Relaxed structures: amorphous Co82B13W5

A learned potential made each cell by melting and quenching, and DFT then relaxed it at 0 K.

A cell of the glass, with its volume free (B13Co81W5), relaxed in r2SCAN:
99
Lattice="10.1063 0 0 0 10.1063 0 0 0 10.1063" pbc="T T T"
Co 2.531 7.825 0.023
B 4.834 3.167 0.124
Co 4.837 1.186 0.242
Co 0.094 3.324 0.219
Co 2.22 5.372 0.203
Co 6.599 7.891 0.463
Co 4.478 8.908 0.729
B 3.892 4.468 0.795
Co 8.762 7.013 0.762
Co 9.592 0.761 0.864
Co 8.464 4.738 1.019
Co 4.636 6.439 0.957
Co 6.897 0.215 1.091
Co 7.769 2.57 1.195
B 2.209 3.762 1.469
Co 5.889 4.309 1.599
Co 1.019 6.944 1.576
Co 1.614 1.803 1.651
Co 3.882 2.819 1.988
Co 8.664 8.936 2.009
Co 0.637 4.752 2.128
Co 1.184 9.408 2.081
W 3.511 0.345 2.258
Co 7.015 6.374 2.262
Co 3.092 7.796 2.434
Co 5.931 2.062 2.489
Co 3.258 5.285 2.545
Co 9.686 2.825 2.702
B 0.109 0.886 2.76
Co 5.469 8.035 2.772
B 5.182 5.884 2.984
Co 9.25 6.336 2.98
Co 8.121 1.103 3.1
B 0.345 7.955 3.238
W 7.681 4.158 3.485
Co 6.069 0.006 3.619
W 2.12 3.381 3.782
Co 1.599 6.228 3.917
Co 4.87 4.135 4.038
Co 7.815 8.002 4.012
Co 1.683 0.932 4.067
Co 9.746 9.631 4.128
Co 4.127 1.651 4.217
Co 4.011 6.851 4.447
Co 4.049 9.319 4.376
Co 1.896 8.691 4.46
Co 10.005 4.572 4.617
B 3.188 5.035 4.749
B 8.403 5.955 4.786
W 6.471 2.361 4.902
Co 6.31 5.941 4.876
Co 9.141 2.228 5.109
Co 9.967 7.288 5.101
Co 7.665 0.092 5.31
Co 5.948 8.273 5.351
Co 1.269 2.481 5.931
B 9.126 8.882 5.889
Co 3.673 3.011 6.05
Co 3.015 0.489 6.092
Co 7.958 4.476 6.099
Co 1.819 4.755 6.144
Co 2.003 7.132 6.128
Co 0.638 0.124 6.257
Co 5.392 0.503 6.284
Co 7.908 7.271 6.34
B 9.865 3.8 6.535
Co 4.096 5.609 6.542
Co 3.982 8.327 6.542
Co 5.746 3.882 6.823
Co 9.889 5.786 7.013
Co 7.575 2.308 7.083
Co 8.511 0.043 7.393
Co 6.347 5.984 7.525
Co 10.07 8.091 7.57
Co 9.893 2.117 7.707
Co 6.424 8.625 7.683
B 3.043 3.99 7.771
Co 2.208 1.545 7.941
Co 2.132 8.905 7.958
Co 4.578 2.324 8.156
Co 2.322 6.199 8.152
Co 1.081 3.988 8.273
Co 4.204 9.965 8.381
Co 6.444 0.852 8.479
Co 8.674 4.272 8.537
Co 8.231 6.967 8.61
Co 0.306 0.144 8.722
W 4.556 7.313 8.75
Co 4.428 4.798 8.974
Co 6.559 3.366 9.229
Co 8.379 1.721 9.298
Co 0.171 5.997 9.416
Co 8.197 9.246 9.487
B 5.84 9.43 9.543
B 1.1 1.697 9.726
Co 2.803 2.941 9.784
Co 6.689 5.676 9.851
Co 2.458 0.18 10.054
Co 0.302 8.483 10.072

A cell of the glass, with its volume free (B13Co83W5), relaxed in r2SCAN:
101
Lattice="10.1694 0 0 0 10.1694 0 0 0 10.1694" pbc="T T T"
B 2.979 0.991 0.013
Co 0.109 5.36 0.069
Co 4.912 0.133 0.224
Co 9.007 7.698 0.184
Co 9.473 1.826 0.302
B 0.772 3.406 0.303
B 9.03 3.806 0.345
Co 6.821 8.681 0.44
Co 7.086 0.97 0.523
Co 2.812 9.074 0.53
Co 2.898 2.959 0.761
W 5.322 2.776 1.018
B 6.313 4.731 1.096
Co 8.196 5.492 1.181
Co 1.288 0.963 1.266
Co 9.001 9.864 1.309
Co 4.666 7.908 1.377
Co 1.912 4.91 1.544
Co 4.294 5.156 1.544
Co 7.778 3.076 1.807
Co 0.886 8.781 1.799
Co 3.665 0.925 1.961
Co 0.086 6.534 2.143
Co 6.427 6.639 2.081
Co 10 3.929 2.152
Co 2.509 6.97 2.314
B 7.873 1.019 2.421
Co 8.327 7.82 2.446
W 6.31 9.365 2.85
Co 9.709 1.6 2.881
Co 1.733 2.752 2.86
Co 6.112 1.679 3.027
Co 4.03 3.001 3.111
Co 3.393 8.993 3.055
W 6.095 4.471 3.36
Co 1.764 0.43 3.536
Co 4.61 6.796 3.493
Co 8.588 5.167 3.613
B 1.042 7.803 3.714
Co 9.806 9.389 3.653
Co 3.245 4.953 3.938
Co 1 5.645 4.062
Co 4.193 0.78 4.162
Co 7.899 2.865 4.24
Co 7.994 0.515 4.4
B 7.962 8.672 4.361
Co 0.1 3.415 4.506
Co 6.819 6.962 4.488
Co 9.329 7.164 4.497
B 6.018 0.514 4.843
Co 4.929 8.662 4.825
Co 2.747 7.449 4.938
Co 2.657 2.285 5.023
B 1.017 9.07 5.049
Co 5.397 2.797 5.167
B 1.87 4.13 5.175
W 0.255 1.079 5.395
Co 4.9 5.62 5.584
Co 7.204 4.693 5.65
Co 2.853 9.767 5.698
Co 9.63 5.133 6.005
Co 6.8 9.083 6.12
Co 9.166 9.176 6.083
Co 0.706 7.351 6.171
Co 7.168 1.278 6.41
Co 8.829 2.899 6.423
Co 2.376 5.615 6.413
B 6.033 7.122 6.43
Co 4.707 0.932 6.577
Co 8.169 6.908 6.569
Co 1.072 3.389 6.843
Co 3.731 3.672 6.784
Co 4.51 8.451 7.025
Co 2.372 1.514 7.13
Co 1.101 9.53 7.203
Co 6.026 3.13 7.459
B 7.919 4.21 7.629
Co 6.344 5.501 7.706
Co 9.942 1.185 7.83
Co 4.173 6.199 7.82
Co 0.522 5.858 7.968
Co 2.337 7.684 8.099
Co 9.723 7.972 8.161
Co 6.077 0.082 8.341
Co 6.966 7.953 8.285
Co 3.183 9.969 8.448
Co 7.893 1.905 8.538
Co 9.645 3.63 8.622
Co 4.048 2.082 8.771
Co 8.414 5.914 8.817
W 2.24 4.421 8.916
Co 8.424 9.805 9.008
Co 1.476 1.958 9.19
B 6.008 2.066 9.211
Co 4.723 8.246 9.247
Co 4.734 4.34 9.284
Co 7.211 3.921 9.585
Co 0.638 9.647 9.608
Co 6.03 6.339 9.929
Co 3.367 6.478 10.074
Co 1.223 7.291 10.11

A cell of the glass, with its volume free (B13Co81W5), relaxed in r2SCAN:
99
Lattice="10.1016 0 0 0 10.1016 0 0 0 10.1016" pbc="T T T"
Co 1.479 3.36 0.101
Co 6.221 9.199 0.135
Co 3.59 2.33 0.177
Co 8.111 0.517 0.294
Co 5.869 1.43 0.321
Co 9.802 1.988 0.284
Co 5.03 5.51 0.326
Co 6.674 7.074 0.524
Co 0.157 9.48 0.586
Co 2.946 6.505 0.767
Co 9.437 4.428 1.13
B 3.43 4.375 1.153
Co 0.544 7.243 1.295
Co 7.049 4.894 1.438
B 8.051 8.742 1.433
Co 1.924 0.682 1.581
Co 5.232 3.329 1.619
Co 4.204 8.46 1.647
B 2.099 8.639 1.769
Co 7.929 2.451 1.914
Co 1.522 4.96 1.967
Co 8.469 6.711 2.105
Co 6.763 0.164 2.244
Co 4.368 1.054 2.244
Co 0.348 2.702 2.397
Co 2.734 2.912 2.393
Co 4.684 5.718 2.591
W 9.284 0.402 2.663
Co 6.327 8.062 2.702
Co 2.495 7.012 3.075
B 6.21 4.146 3.253
Co 8.477 4.275 3.323
Co 0.771 8.708 3.301
Co 0.2 6.293 3.514
Co 2.978 9.601 3.523
Co 6.567 2.021 3.612
Co 6.939 6.007 3.769
Co 8.523 8.302 3.755
Co 2.724 4.825 4.016
Co 1.487 1.457 4.061
Co 4.475 7.697 4.113
Co 5.321 10.019 4.131
W 4.43 3.062 4.163
Co 0.513 4.041 4.229
Co 9.012 2.184 4.376
Co 7.62 0.106 4.709
Co 4.958 5.411 4.935
Co 7.008 3.792 5.178
B 3.119 6.409 5.21
Co 0.054 9.974 5.196
Co 6.642 7.693 5.342
Co 8.774 5.607 5.351
B 2.194 0.034 5.47
Co 9.92 7.623 5.518
Co 2.123 8.112 5.475
B 3.833 9.315 5.455
Co 2.134 3.155 5.676
Co 3.765 1.306 5.812
Co 1.178 5.698 5.76
Co 6.284 1.656 5.951
Co 9.655 3.58 6.379
Co 8.653 1.479 6.539
Co 4.454 7.436 6.524
Co 5.649 9.587 6.487
Co 3.309 4.954 6.63
Co 6.508 5.587 6.578
Co 5.003 3.469 6.699
Co 1.196 1.273 6.796
W 8.339 9.035 6.763
B 8.025 6.839 6.87
B 8.347 5.029 7.28
Co 7.276 3.271 7.542
Co 0.715 8.846 7.584
W 3.159 9.539 7.593
Co 1.283 4.293 7.731
Co 9.831 6.448 7.692
W 2.315 6.882 7.899
Co 2.895 2.572 7.95
Co 4.941 1.452 8.073
Co 4.889 5.774 8.124
Co 6.509 7.773 8.052
Co 7.072 0.544 8.285
Co 9.585 0.449 8.445
B 0.391 2.382 8.353
B 5.241 9.495 8.489
B 8.606 2.148 8.6
Co 9.332 4.117 8.841
Co 7.037 5.26 8.974
Co 5.296 3.535 9.105
Co 3.155 4.685 9.181
B 0.394 7.638 9.239
Co 1.701 0.863 9.252
Co 4.394 7.758 9.296
Co 8.525 8.482 9.261
Co 0.998 5.648 9.714
Co 8.826 6.295 9.946
Co 2.159 8.546 9.852
Co 7.431 3.101 9.953
Co 3.908 0.039 10.062

A cell of the glass, with its volume free (B13Co83W5), relaxed in r2SCAN:
101
Lattice="10.1867 0 0 0 10.1867 0 0 0 10.1867" pbc="T T T"
B 7.249 2.632 0.008
Co 5.611 8.806 0.029
Co 3.272 2.883 0.264
Co 0.742 3.239 0.402
Co 8.233 6.575 0.404
B 3.623 8.524 0.431
Co 0.178 5.644 0.688
Co 3.905 0.342 0.823
Co 1.485 1.114 0.779
Co 2.203 7.119 0.837
Co 8.102 8.986 0.761
Co 4.647 6.527 0.89
Co 8.733 3.813 1.073
Co 2.351 4.747 1.3
Co 6.614 5.236 1.255
Co 8.492 1.296 1.369
Co 6.505 2.756 1.817
Co 0.011 9.703 1.846
W 6.255 0.223 1.895
B 4.639 2.069 1.898
Co 6.756 7.661 1.992
Co 2.393 9.418 1.953
Co 4.492 4.204 2.131
Co 9.45 7.466 2.309
Co 4.427 8.371 2.337
Co 0.1 1.991 2.536
Co 2.633 2.351 2.533
B 1.208 6.091 2.49
Co 0.359 4.242 2.784
Co 8.328 5.421 2.866
Co 3.307 6.241 2.905
B 6.498 4.266 3.057
Co 8.2 9.479 3.123
Co 4.235 0.501 3.226
Co 1.407 7.923 3.173
Co 5.685 6.17 3.313
Co 8.243 2.971 3.358
Co 1.406 0.377 3.653
Co 2.628 4.26 3.942
Co 5.235 2.928 4.094
Co 7.867 7.324 4.242
Co 5.836 8.669 4.198
Co 0.054 6.216 4.252
B 4.226 7.358 4.28
Co 6.664 0.783 4.408
Co 9.233 1.031 4.559
Co 1.042 2.585 4.638
Co 3.048 9.057 4.595
Co 3.143 1.559 4.917
Co 6.984 4.885 4.883
Co 9.358 4.247 4.983
Co 2.294 6.624 5.002
W 10.177 8.766 4.953
B 4.817 0.029 5.138
B 7.927 9.43 5.084
Co 4.717 5.643 5.352
Co 7.561 2.582 5.575
B 8.521 6.098 5.697
B 5.854 3.637 6.048
Co 3.694 3.727 6.04
Co 1.07 0.367 6.144
Co 5.214 1.674 6.248
Co 1.36 4.422 6.155
Co 4.42 7.91 6.227
Co 8.495 8.04 6.486
Co 6.327 9.469 6.457
Co 0.27 6.434 6.636
Co 6.641 6.757 6.698
W 9.841 2.635 6.81
Co 2.015 8.154 6.763
Co 3.592 10.077 6.767
Co 2.312 2.163 6.991
Co 8.09 4.61 7.039
W 8.568 0.383 7.093
Co 3.008 5.848 7.146
Co 5.542 4.763 7.669
B 4.826 6.603 7.7
W 6.867 2.475 7.945
Co 0.082 8.81 7.88
B 1.923 9.851 7.87
B 5.608 8.202 7.994
Co 4.262 2.882 8.197
Co 5.351 0.147 8.346
Co 8.824 6.578 8.332
Co 0.833 1.219 8.543
Co 1.985 3.833 8.57
Co 7.572 8.567 8.635
Co 9.975 4.529 8.662
Co 3.63 7.95 8.696
Co 1.327 6.507 8.799
Co 3.166 0.976 8.92
Co 9.059 2.345 9.288
Co 7.62 4.581 9.29
Co 6.179 6.549 9.261
Co 3.556 5.381 9.36
Co 7.306 0.552 9.576
Co 9.582 0.027 9.748
Co 1.795 9.253 9.789
Co 5.386 4.054 9.974
Co 5.358 1.756 10.062
Co 10.093 7.904 10.112
